Relaxed structures from a DFT study of these cases:
- interstitial F in RuAl (Pm-3m)
- a neutral Al vacancy in RuAl (Pm-3m); reconstructed, with one Ru atom moved from its own site to a site of Al
- F trapped at a vacancy of Al in RuAl (Pm-3m)
- a neutral Ru vacancy in RuAl (Pm-3m)
- F trapped at a vacancy of Ru in RuAl (Pm-3m)
- F migration by the interstitial mechanism in RuAl (Pm-3m)

They can include metastable forms, forms that only their symmetry keeps from distorting, and reference structures, such as a clean host or a free molecule. Many lattices were held, and may come from another functional. Learned potentials proposed many of the starting structures, and made any amorphous part.

A supercell (54 Al, 1 F and 54 Ru atoms), relaxed in r2SCAN:
109
Lattice="8.9562 0 8.9562 0 8.9562 8.9562 -8.9562 0 8.9562" pbc="T T T"
Al -1.498 1.493 4.458
Al 1.386 1.493 4.586
Ru -5.971 0.004 5.978
Ru -2.998 0.008 5.968
Ru -0.034 0.003 5.993
Ru -0.034 2.983 5.993
Al 1.513 1.493 7.447
Al 4.455 1.493 7.445
Al -4.501 1.493 7.482
Al -1.494 1.493 7.457
Al -1.487 4.452 7.467
Al 1.496 4.466 7.452
Ru -2.954 0.011 8.926
Ru 2.985 0.004 8.949
Ru 8.922 0.003 8.933
Ru -2.954 2.976 8.926
Ru 2.985 2.982 8.949
Ru -0.024 5.938 8.929
Ru 2.978 5.95 8.948
Ru 0.003 0.015 8.96
Ru 5.958 0.008 8.959
Ru -5.963 3 9.023
Ru 0.003 2.971 8.96
Ru 5.958 2.978 8.959
Al -7.57 1.494 10.343
Al -4.341 4.547 10.307
Al 1.37 7.431 10.337
Al -4.409 1.494 10.384
Al 1.484 4.464 10.436
Al 4.479 4.481 10.443
Al -1.508 1.493 10.475
Al 1.5 1.493 10.454
Al 4.469 1.493 10.452
Al 7.459 1.493 10.469
Al -1.498 4.468 10.455
Al -1.498 7.457 10.452
Ru -0.002 0.007 11.941
F -6.532 1.492 11.942
Ru -3.05 2.997 11.942
Ru -0.002 2.979 11.942
Ru 2.989 3.007 11.942
Ru 5.954 2.988 11.942
Ru -5.875 3.52 11.941
Ru -5.992 5.896 11.942
Ru 0.006 5.944 11.942
Ru -2.977 5.984 11.941
Ru 2.965 6.046 11.942
Ru 5.979 5.958 11.942
Ru 3.081 8.421 11.94
Ru -0.014 8.909 11.94
Al -1.508 1.493 13.408
Al 1.5 1.493 13.429
Al 4.469 1.493 13.431
Al -1.498 4.468 13.428
Al 1.484 4.464 13.448
Al 4.479 4.481 13.44
Al 7.459 4.485 13.431
Al -4.477 7.461 13.44
Al -1.498 7.457 13.431
Al -4.409 1.494 13.499
Al -7.585 4.512 13.546
Al 1.371 7.431 13.546
Al -4.341 4.547 13.577
Al 4.616 7.396 13.577
Ru 0.003 0.015 14.923
Ru -5.963 3 14.86
Ru 0.003 2.971 14.923
Ru 2.985 2.982 14.934
Ru 5.958 2.978 14.924
Ru -5.978 5.992 14.936
Ru 2.978 5.95 14.935
Ru 2.993 8.942 14.86
Ru -2.955 0.011 14.957
Ru -2.955 2.976 14.957
Ru -0.024 5.938 14.954
Ru 6.004 5.934 14.966
Ru -2.952 6.009 14.966
Ru 8.933 6.004 14.955
Al -1.494 1.493 16.426
Al 1.513 1.493 16.437
Al -4.487 4.471 16.41
Al -1.487 4.452 16.416
Al 1.496 4.466 16.431
Al 4.469 4.471 16.429
Al -7.46 7.477 16.431
Al -4.487 7.471 16.429
Al -1.487 7.49 16.423
Al 1.496 7.477 16.408
Al 4.469 7.471 16.41
Al 7.469 7.49 16.416
Ru -0.034 2.983 17.89
Ru -2.952 5.934 17.874
Ru -0.024 6.004 17.885
Ru 2.978 5.992 17.904
Ru 6.004 6.009 17.874
Ru -5.963 8.942 17.979
Al 1.371 4.512 19.294
Al -4.34 7.395 19.262
Al -1.498 4.485 19.409
Al -1.498 7.474 19.412
Al 1.484 7.478 19.392
Al 4.479 7.461 19.4
Ru -0.013 3.033 20.898
Ru 0.006 5.998 20.898
Ru -3.051 8.946 20.898
Ru 2.989 8.936 20.898
Ru 5.954 8.955 20.898
Al -1.498 7.474 22.384
Al 1.484 7.478 22.404

A supercell (54 Al, 1 F and 54 Ru atoms), relaxed in r2SCAN:
109
Lattice="8.9562 0 8.9562 0 8.9562 8.9562 -8.9562 0 8.9562" pbc="T T T"
Al 1.392 1.383 4.517
Al -1.484 1.497 4.468
Ru 2.985 0.009 6.004
Ru -2.975 2.979 5.96
Ru -0.012 2.978 5.995
Al -4.378 1.384 7.438
Al -1.502 1.498 7.486
Al 1.478 1.488 7.48
Al 4.493 1.488 7.48
Al -1.501 4.47 7.479
Al 1.486 4.481 7.462
Ru -3.051 2.995 8.947
Ru 2.985 2.99 8.937
Ru 0.006 0.006 8.979
Ru 5.964 0.006 8.979
Ru -0.002 2.988 8.969
Ru 5.973 2.988 8.969
Ru -2.961 6 8.971
Ru 0.002 5.955 8.972
Ru 2.985 5.956 8.958
Ru -0.021 8.921 8.96
Al -7.603 1.38 10.455
Al -4.339 1.38 10.455
Al -1.507 1.513 10.456
Al 1.502 1.502 10.456
Al 4.469 1.502 10.456
Al 7.478 1.513 10.456
F -5.97 2.325 10.456
Al -4.42 4.547 10.455
Al -1.515 4.457 10.455
Al 1.501 4.471 10.455
Al 4.47 4.471 10.455
Al -1.487 7.463 10.455
Al 1.502 7.454 10.455
Ru 0.006 0.006 11.932
Ru 5.965 0.005 11.932
Ru -0.003 2.989 11.942
Ru 5.974 2.989 11.942
Ru -2.96 6 11.94
Ru 0.001 5.956 11.94
Ru 5.969 5.956 11.94
Ru -8.891 2.995 11.964
Ru -3.051 2.995 11.965
Ru 2.985 2.991 11.974
Ru -5.971 5.919 11.961
Ru 2.985 5.956 11.952
Ru -0.021 8.921 11.951
Ru 2.985 8.926 11.994
Ru -5.971 3.099 12.444
Al -1.502 1.497 13.425
Al 1.478 1.488 13.431
Al 4.492 1.488 13.431
Al -1.501 4.47 13.433
Al 1.486 4.481 13.448
Al 4.485 4.481 13.448
Al 7.472 4.47 13.432
Al -4.479 7.462 13.434
Al -1.498 7.47 13.415
Al 1.489 7.458 13.45
Al 4.481 7.458 13.45
Al -4.377 1.383 13.473
Al -7.599 4.609 13.513
Al -4.343 4.609 13.513
Ru 2.985 0.009 14.908
Ru -5.971 2.971 14.868
Ru -0.011 2.979 14.916
Ru -5.971 5.987 14.947
Ru -0.039 6.004 14.899
Ru 2.985 5.987 14.92
Ru 6.009 6.004 14.899
Ru -2.959 8.938 14.905
Ru -2.974 2.978 14.951
Ru 2.985 2.972 15.001
Ru -2.947 6.004 14.968
Ru 8.917 6.004 14.968
Ru -0.028 8.937 14.963
Ru 5.998 8.938 14.963
Al 1.392 1.384 16.395
Al -1.483 1.498 16.443
Al -4.471 4.481 16.418
Al -1.485 4.47 16.435
Al 1.358 4.609 16.354
Al 4.613 4.608 16.354
Al -7.467 7.458 16.417
Al -4.475 7.458 16.417
Al 1.493 7.462 16.433
Al 4.477 7.462 16.433
Al -1.487 7.469 16.453
Al 7.458 7.469 16.453
Ru 2.985 3.1 17.427
Ru 0.066 2.995 17.904
Ru 2.985 5.92 17.906
Ru -2.988 5.955 17.928
Ru -0.025 6 17.927
Ru -5.971 8.926 17.874
Ru -2.965 8.921 17.916
Ru 2.985 8.954 17.924
Al -1.471 4.457 19.412
Al 1.434 4.548 19.412
Al -4.488 7.454 19.412
Al -1.499 7.463 19.411
Al 1.514 7.451 19.412
Al 4.457 7.451 19.412
Ru -0.026 6 20.896
Ru -2.965 8.921 20.907
Ru 2.985 8.953 20.9
Al -1.487 7.47 22.371
Al 1.493 7.462 22.39
Ru -0.027 8.938 23.861

A supercell (54 Al, 1 F and 54 Ru atoms), relaxed in r2SCAN:
109
Lattice="8.9562 0 8.9562 0 8.9562 8.9562 -8.9562 0 8.9562" pbc="T T T"
Ru -2.995 -0.001 2.993
Al -1.492 1.493 4.479
Al 1.493 1.493 4.522
Ru -2.974 0 5.964
Ru 5.961 0 5.964
Ru -2.975 2.986 5.964
Ru -0.002 2.988 5.979
Ru 2.988 2.988 5.979
Ru 0 5.961 5.965
Al -4.453 1.493 7.43
Al -1.495 1.492 7.469
Al 1.493 1.492 7.476
Al 4.481 1.492 7.469
Al -1.494 4.479 7.466
Al 1.493 4.481 7.47
F -7.46 1.481 8.958
Ru -2.995 2.994 8.957
Ru -0.007 2.993 8.957
Ru 2.994 2.992 8.957
Ru -5.872 3.085 8.957
Ru -2.985 5.97 8.957
Ru -0.009 5.979 8.957
Ru -0.106 8.853 8.957
Al -1.495 1.493 10.445
Al 1.493 1.492 10.438
Al 4.482 1.493 10.444
Al -1.494 4.479 10.448
Al 1.493 4.481 10.444
Al 4.48 4.479 10.448
Al -4.452 1.493 10.484
Al 7.439 1.494 10.484
Al -4.45 4.506 10.476
Al -1.523 7.433 10.477
Al 1.493 7.438 10.483
Al -7.464 1.497 10.811
Ru -2.975 -0.001 11.95
Ru -2.975 2.986 11.95
Ru -0.002 2.988 11.935
Ru 2.989 2.988 11.935
Ru 5.961 2.986 11.95
Ru 0 5.961 11.949
Ru 2.987 5.961 11.949
Ru -5.943 3.013 11.953
Ru 8.929 3.013 11.953
Ru -5.97 5.981 11.95
Ru -2.985 5.97 11.951
Ru 5.972 5.97 11.951
Ru -0.026 8.93 11.951
Ru 3.012 8.93 11.951
Al -4.478 1.492 13.436
Al -1.492 1.493 13.434
Al 1.493 1.492 13.392
Al 4.478 1.493 13.434
Al -7.463 4.478 13.436
Al -4.469 4.486 13.445
Al -1.5 4.486 13.426
Al 1.493 4.478 13.434
Al 4.487 4.486 13.426
Al 7.456 4.486 13.444
Al -4.47 7.456 13.427
Al -1.5 7.455 13.443
Al 1.493 7.464 13.435
Al 4.487 7.456 13.443
Ru -2.995 2.986 14.92
Ru -0.027 3.013 14.916
Ru 3.013 3.012 14.917
Ru -5.97 5.961 14.921
Ru -2.984 5.971 14.92
Ru 0 5.981 14.92
Ru 2.986 5.981 14.92
Ru 5.971 5.971 14.919
Ru -5.944 8.93 14.919
Ru -0.002 8.954 14.935
Ru 2.988 8.954 14.935
Al 1.492 1.497 16.06
Al -1.516 1.493 16.386
Al -4.476 4.479 16.422
Al -1.52 4.506 16.394
Al 1.493 4.503 16.386
Al 4.506 4.506 16.394
Al -7.463 7.439 16.387
Al -4.447 7.433 16.392
Al 7.434 7.434 16.392
Al -1.493 7.462 16.422
Al 1.493 7.46 16.425
Al 4.479 7.462 16.422
Ru -2.975 2.994 17.913
Ru -0.097 3.084 17.913
Ru -5.961 5.979 17.913
Ru -2.985 5.97 17.913
Ru -0.009 5.96 17.913
Ru 2.995 5.961 17.913
Ru -5.863 8.851 17.913
Ru -2.993 8.947 17.913
Ru -0.007 8.948 17.914
Ru 2.993 8.948 17.913
Ru 5.979 8.947 17.913
Al -1.52 4.506 19.432
Al 1.494 4.503 19.44
Al -4.447 7.433 19.434
Al -1.493 7.462 19.404
Al 1.493 7.46 19.401
Al 4.479 7.462 19.404
Ru 0 5.981 20.906
Ru -0.002 8.954 20.891
Ru 2.989 8.954 20.891
Al -1.5 7.455 22.383
Al 1.493 7.464 22.391
Ru -0.026 8.93 23.874

A supercell (54 Al, 1 F and 54 Ru atoms), relaxed in r2SCAN:
109
Lattice="8.9562 0 8.9562 0 8.9562 8.9562 -8.9562 0 8.9562" pbc="T T T"
Al -1.504 1.493 4.486
Al 1.48 1.49 4.487
Ru 2.987 -0.001 5.987
Ru -2.98 2.986 6.025
Ru 0.011 2.986 5.962
Ru 2.98 2.986 5.986
Al -1.43 1.352 7.326
Al -1.43 4.619 7.327
Al -4.482 1.435 7.395
Al 1.487 1.488 7.465
Al 4.474 1.495 7.472
Al 1.487 4.483 7.465
Ru -5.988 0.072 8.949
Ru -2.974 0.072 8.948
Ru -2.467 2.985 8.856
Ru -2.974 5.899 8.948
Ru -0.085 2.986 8.974
Ru 2.964 2.986 8.954
Ru 0.016 5.974 8.965
Ru 2.985 5.973 8.96
F -4.476 2.985 9.591
Al 4.475 1.5 10.447
Al 4.475 4.471 10.446
Al -1.509 7.452 10.441
Al 1.502 7.476 10.441
Al 1.502 1.483 10.456
Al 7.447 1.483 10.456
Al 1.502 4.488 10.456
Al -7.498 1.385 10.571
Al -4.481 1.363 10.561
Al -1.465 1.384 10.572
Al -4.481 4.607 10.56
Al -1.465 4.587 10.572
Ru 2.995 0.003 11.938
Ru 5.955 0.003 11.938
Ru 0.024 2.986 11.94
Ru 8.925 2.986 11.94
Ru 2.995 5.968 11.938
Ru 5.955 5.968 11.938
Ru -6.018 2.985 11.973
Ru -2.946 2.986 11.974
Ru 2.986 2.986 11.951
Ru 5.964 2.986 11.951
Ru -5.974 5.993 11.98
Ru -2.989 5.994 11.98
Ru 0.028 5.997 11.965
Ru -0.036 8.93 11.965
Ru 2.982 8.934 11.98
Al -4.481 1.501 13.448
Al -1.487 1.49 13.444
Al 1.497 1.493 13.441
Al 4.475 1.51 13.447
Al -7.476 4.481 13.444
Al -4.481 4.47 13.448
Al -1.487 4.481 13.444
Al 1.497 4.478 13.441
Al 4.475 4.461 13.448
Al 7.453 4.478 13.442
Al -4.482 7.458 13.437
Al -1.519 7.468 13.431
Al 1.513 7.458 13.431
Al 4.474 7.469 13.437
Ru -2.986 2.986 14.943
Ru -0.018 2.986 14.917
Ru -5.969 5.972 14.944
Ru -2.994 5.972 14.944
Ru -0.039 6.01 14.899
Ru 2.992 6 14.899
Ru 5.957 6.001 14.899
Ru -5.964 8.927 14.899
Ru -3 8.926 14.899
Ru 0.034 8.916 14.898
Ru 5.962 8.955 14.944
Ru 2.973 2.986 14.98
Al 1.424 1.355 16.286
Al 1.424 4.616 16.286
Al -1.493 1.489 16.422
Al -4.482 4.476 16.428
Al -1.493 4.482 16.422
Al 4.474 4.536 16.351
Al -7.459 7.473 16.438
Al -1.504 7.473 16.438
Al 1.498 7.454 16.438
Al 7.453 7.455 16.438
Al 4.474 7.444 16.451
Al -4.482 7.483 16.451
Ru 2.468 2.986 17.816
Ru -2.971 2.985 17.909
Ru 0.078 2.986 17.931
Ru 2.968 5.899 17.905
Ru -2.993 5.973 17.916
Ru -0.022 5.974 17.922
Ru 0.016 8.953 17.921
Ru 2.985 8.955 17.917
Ru 5.964 8.955 17.916
Ru 8.934 8.953 17.922
Al -1.509 4.488 19.412
Al 4.475 7.448 19.381
Al -4.481 7.479 19.381
Al -1.509 7.476 19.397
Al 1.502 7.452 19.397
Al 1.458 4.586 19.527
Ru -0.036 5.997 20.921
Ru -2.989 8.934 20.936
Ru 0.029 8.93 20.921
Al -1.519 7.459 22.387
Al 1.513 7.469 22.387
Ru 0.033 6.011 23.854
Ru -0.039 8.918 23.855

A supercell (53 Al, 1 F and 54 Ru atoms), relaxed in r2SCAN:
108
Lattice="8.9562 0 8.9562 0 8.9562 8.9562 -8.9562 0 8.9562" pbc="T T T"
Ru 2.958 0.03 3.001
Ru 0.002 2.952 3.015
Ru 1.645 1.658 4.322
Al -1.515 1.484 4.483
Ru 0.079 0.081 5.895
Ru 2.962 2.968 5.948
Ru -2.982 2.985 5.978
Ru -0.018 2.984 5.99
Ru -0.022 5.972 5.997
Al -4.465 1.466 7.461
Al -1.491 1.486 7.464
Al 1.491 1.49 7.481
Al 4.487 1.482 7.471
Al -1.511 4.479 7.48
Al 1.479 4.486 7.476
Ru 0.001 0 8.945
Ru 2.986 2.985 8.941
Ru 5.968 0 8.957
Ru -3.007 2.975 8.973
Ru -0.003 2.987 8.956
Ru 5.968 2.978 8.961
Ru -0.003 5.968 8.959
Ru 2.981 5.965 8.962
Ru -0.022 8.929 8.957
Al -7.514 1.434 10.415
Al -4.42 1.428 10.405
Al -1.491 1.472 10.442
Al 7.45 1.477 10.44
Al -4.41 4.524 10.403
Al -1.492 4.485 10.445
Al 1.481 7.449 10.446
Al 1.495 1.49 10.454
Al 4.469 1.491 10.457
Al 1.494 4.471 10.455
Al 4.478 4.475 10.452
Al -1.512 7.443 10.457
F -5.926 3.666 11.257
Ru -3.006 0.005 11.946
Ru -2.961 2.979 11.948
Ru -0.006 2.98 11.945
Ru 5.975 2.978 11.945
Ru 0.002 5.968 11.942
Ru 2.984 5.98 11.943
Ru 5.966 5.963 11.948
Ru -0.015 8.943 11.938
Ru -2.985 8.955 11.941
Ru 2.979 2.977 11.951
Ru -3.008 5.949 11.951
Al -4.461 1.481 13.443
Al -1.492 1.477 13.447
Al 1.497 1.489 13.437
Al 4.468 1.489 13.44
Al 1.493 4.47 13.44
Al 4.472 4.468 13.437
Al 7.45 4.487 13.447
Al 1.49 7.448 13.432
Al -1.49 7.465 13.433
Al 4.485 7.457 13.438
Al -7.517 4.512 13.493
Al -4.417 4.524 13.501
Al -1.491 4.486 13.454
Al -4.467 7.464 13.457
Ru -3.006 2.978 14.925
Ru -0.002 2.981 14.935
Ru -5.972 5.937 14.927
Ru 0.001 5.983 14.924
Ru 2.989 5.977 14.931
Ru 5.969 5.972 14.924
Ru -5.973 8.949 14.935
Ru 5.966 8.948 14.935
Ru -2.973 8.954 14.928
Ru 2.988 8.953 14.93
Ru 2.981 2.977 14.957
Ru -2.962 5.989 14.952
Al -1.492 1.496 16.424
Al 1.475 1.466 16.425
Al -4.453 4.497 16.442
Al -1.49 4.464 16.422
Al 1.469 4.494 16.414
Al 4.495 4.493 16.416
Al -7.457 7.46 16.423
Al -4.489 7.461 16.42
Al -1.464 7.486 16.396
Al 1.485 7.474 16.408
Al 4.485 7.458 16.423
Al 7.455 7.466 16.417
Ru 2.985 2.98 17.841
Ru 0.019 2.983 17.949
Ru -2.974 5.98 17.905
Ru -0.018 5.989 17.895
Ru 2.979 5.968 17.912
Ru 5.983 5.985 17.899
Ru -2.965 8.93 17.896
Ru -5.97 8.955 17.942
Ru 2.99 8.951 17.908
Al -1.519 4.498 19.389
Al 1.433 4.524 19.36
Al -4.456 7.439 19.395
Al -1.489 7.461 19.426
Al 1.471 7.467 19.394
Al 4.492 7.464 19.396
Ru 0.02 5.931 20.901
Ru 2.985 6.038 20.904
Ru 2.982 8.93 20.903
Ru 0.002 8.954 20.9
Al -1.491 7.46 22.377
Al 1.477 7.46 22.41
Ru -0.007 8.948 23.89

A supercell (54 Al, 1 F and 53 Ru atoms), relaxed in r2SCAN:
108
Lattice="8.9562 0 8.9562 0 8.9562 8.9562 -8.9562 0 8.9562" pbc="T T T"
Ru -2.977 0 2.976
Ru 0.006 0 2.971
Ru 2.974 0 2.984
Al -1.498 1.497 4.472
Al 1.496 1.503 4.478
Ru -5.973 -0.001 5.971
Ru -2.982 0 5.971
Ru 0 0 5.96
Ru 2.979 0 5.977
Ru 5.973 0 5.98
Ru -2.98 2.984 5.971
Ru -0.003 2.981 5.976
Ru 2.985 2.987 5.975
Al -4.473 1.51 7.449
Al -1.489 1.484 7.472
Al 1.486 1.488 7.47
Al 4.479 1.499 7.466
Al -1.504 4.479 7.458
Al 1.499 4.477 7.46
F -8.267 0.007 8.285
Ru -5.897 0 8.963
Ru -3.01 0 8.959
Ru -0.004 0 8.964
Ru 2.991 0 8.956
Ru 5.994 0 8.95
Ru -5.99 2.96 8.961
Ru -2.981 2.979 8.957
Ru -0.003 2.988 8.957
Ru 2.979 2.979 8.958
Ru 5.978 2.983 8.961
Ru -2.979 5.973 8.962
Ru -0.006 5.955 8.964
Ru 2.966 5.996 8.961
Al -1.491 1.483 10.448
Al 1.484 1.487 10.448
Al 4.486 1.494 10.448
Al -4.48 4.476 10.432
Al 4.476 4.48 10.432
Al -7.425 1.546 10.512
Al -4.475 1.506 10.467
Al 7.451 1.508 10.462
Al -1.502 4.474 10.456
Al 1.5 4.477 10.457
Al -1.505 7.448 10.461
Al 1.531 7.411 10.511
Ru -2.989 0 11.946
Ru 2.987 0 11.938
Ru -2.99 2.99 11.942
Ru -0.002 2.982 11.943
Ru 2.989 2.985 11.935
Ru 5.965 2.993 11.946
Ru 8.949 2.986 11.938
Ru -2.991 5.963 11.945
Ru -0.007 5.97 11.938
Ru 5.967 5.966 11.942
Ru -0.004 0 11.968
Ru -5.956 3.005 11.964
Ru 3 5.95 11.964
Al -4.482 1.485 13.437
Al -1.517 1.51 13.43
Al 1.513 1.513 13.428
Al 4.486 1.491 13.428
Al -7.474 4.481 13.438
Al -4.476 4.487 13.433
Al -1.487 4.476 13.437
Al 1.482 4.475 13.438
Al 4.481 4.468 13.433
Al 7.47 4.479 13.437
Al -4.47 7.465 13.427
Al -1.498 7.459 13.428
Al 1.496 7.452 13.434
Al 4.474 7.47 13.437
Ru -0.006 0 14.846
Ru -3.011 3.005 14.915
Ru -0.004 2.963 14.942
Ru 3.001 3.001 14.914
Ru -5.955 5.954 14.914
Ru -2.98 5.972 14.927
Ru -0.003 5.975 14.932
Ru 2.984 5.969 14.931
Ru 5.946 5.951 14.916
Al -1.554 1.544 16.381
Al 1.532 1.552 16.379
Al -4.482 4.482 16.44
Al -1.504 4.477 16.415
Al 1.499 4.479 16.416
Al 4.474 4.474 16.44
Al -7.424 7.404 16.379
Al -4.473 7.446 16.406
Al 7.403 7.412 16.381
Al -1.489 7.472 16.428
Al 1.486 7.467 16.426
Al 4.479 7.457 16.422
Ru -0.006 3.002 17.92
Ru -2.98 5.977 17.914
Ru -0.003 5.968 17.914
Ru 2.979 5.977 17.914
Al -1.502 4.481 19.412
Al 1.5 4.479 19.414
Al -4.475 7.45 19.423
Al -1.491 7.473 19.405
Al 1.484 7.469 19.404
Al 4.486 7.461 19.404
Ru -0.002 5.974 20.899
Ru 2.989 5.971 20.891
Al -1.517 7.446 22.387
Al 1.513 7.443 22.384
Ru -0.004 5.993 23.899
